Relaxed structures: In2Se3-oct on BiTeBr

In the stack, the two sheets are strained by up to about 3% to share a cell.

The stack (Bi12Br12In26Se39Te12), relaxed in r2SCAN+rVV10:
101
Lattice="14.6847 0 0 7.3423 12.7173 0 0 0 27.7525" pbc="T T F"
Te 12.24 0.004 6.979
Te 1.227 2.116 6.978
Te 8.566 2.12 6.983
Te 4.897 4.238 6.981
Te 12.237 4.237 6.98
Te 8.564 6.359 6.981
Te 15.91 6.357 6.977
Te 4.896 8.482 6.978
Te 12.232 8.477 6.978
Te 8.564 10.599 6.978
Te 15.907 10.601 6.979
Te 12.236 12.716 6.98
Bi 14.683 4.237 8.748
Bi 3.674 6.356 8.746
Bi 14.684 8.48 8.742
Bi 18.359 10.6 8.75
Bi 0 0 8.757
Bi 7.343 0.003 8.755
Bi 3.671 2.118 8.755
Bi 11.013 2.12 8.757
Bi 7.343 4.239 8.759
Bi 11.01 6.359 8.753
Bi 7.343 8.479 8.756
Bi 11.012 10.6 8.754
Br 9.776 0.007 10.605
Br 6.118 2.124 10.614
Br 13.469 2.115 10.608
Br 2.467 4.244 10.588
Br 9.791 4.23 10.614
Br 13.467 6.341 10.575
Br 6.127 6.371 10.605
Br 9.785 8.468 10.608
Br 17.127 8.493 10.569
Br 13.442 10.59 10.588
Br 20.799 10.608 10.61
Br 9.792 12.715 10.615
Se 0.306 0.17 14.013
Se 4.263 1.15 14.019
Se 8.223 2.127 14.015
Se 12.164 3.11 14.024
Se 16.11 4.082 14.039
Se 5.389 5.052 14.028
Se 9.344 6.045 14.016
Se 6.526 8.966 14.022
Se 10.482 9.962 14.024
Se 14.445 10.934 14.04
Se 18.391 11.901 14.027
Se 13.297 7.03 14.051
Se 17.256 7.985 14.057
In 12.736 0.822 15.321
In 2.002 1.793 15.319
In 5.963 2.774 15.319
In 9.91 3.762 15.319
In 13.862 4.732 15.333
In 17.822 5.703 15.336
In 7.091 6.691 15.321
In 11.031 7.672 15.327
In 14.994 8.649 15.342
In 18.954 9.627 15.329
In 8.215 10.609 15.317
In 12.174 11.587 15.323
In 16.128 12.567 15.325
Se 6.522 0.499 16.999
Se 10.476 1.474 16.997
Se 14.427 2.45 16.999
Se 3.698 3.427 16.999
Se 7.653 4.41 16.997
Se 11.607 5.385 17
Se 15.558 6.364 17.006
Se 4.832 7.344 17.001
Se 8.783 8.325 16.999
Se 12.734 9.301 17.002
Se 16.69 10.281 17.002
Se 20.644 11.256 16.999
Se 9.911 12.234 16.998
In 6.522 0.496 19.515
In 10.476 1.474 19.512
In 14.429 2.449 19.513
In 3.696 3.433 19.513
In 7.653 4.41 19.513
In 11.606 5.388 19.515
In 15.558 6.365 19.517
In 4.827 7.343 19.515
In 8.784 8.321 19.514
In 12.737 9.302 19.515
In 16.69 10.279 19.514
In 20.643 11.255 19.515
In 9.911 12.236 19.514
Se 0.31 0.169 20.734
Se 4.263 1.15 20.732
Se 8.217 2.127 20.732
Se 12.169 3.104 20.733
Se 16.122 4.081 20.733
Se 5.393 5.06 20.733
Se 9.346 6.039 20.735
Se 13.299 7.018 20.735
Se 17.254 7.997 20.734
Se 6.524 8.974 20.733
Se 10.476 9.954 20.733
Se 14.431 10.931 20.734
Se 18.384 11.909 20.732
